Relaxed crystal structures

RhOCl (Pmmn), relaxed in r2SCAN+D4:
{"group": "Pmmn", "origin": 2, "cell": {"a": 3.258, "b": 3.994, "c": 7.483}, "sites": [["Rh", "2a", 0.25, 0.25, 0.1169], ["O", "2b", 0.25, 0.75, 0.061], ["Cl", "2b", 0.25, 0.75, 0.666]]}

LuSeI (Pmmn), relaxed in r2SCAN+D4:
{"group": "Pmmn", "origin": 2, "cell": {"a": 4.123, "b": 5.525, "c": 9.017}, "sites": [["Lu", "2a", 0.25, 0.25, 0.1214], ["Se", "2b", 0.25, 0.75, 0.0891], ["I", "2b", 0.25, 0.75, 0.6407]]}

LuSeBr (Pmmn), relaxed in r2SCAN+D4:
{"group": "Pmmn", "origin": 2, "cell": {"a": 3.998, "b": 5.531, "c": 8.037}, "sites": [["Lu", "2a", 0.25, 0.25, 0.1384], ["Se", "2b", 0.25, 0.75, 0.106], ["Br", "2b", 0.25, 0.75, 0.6262]]}
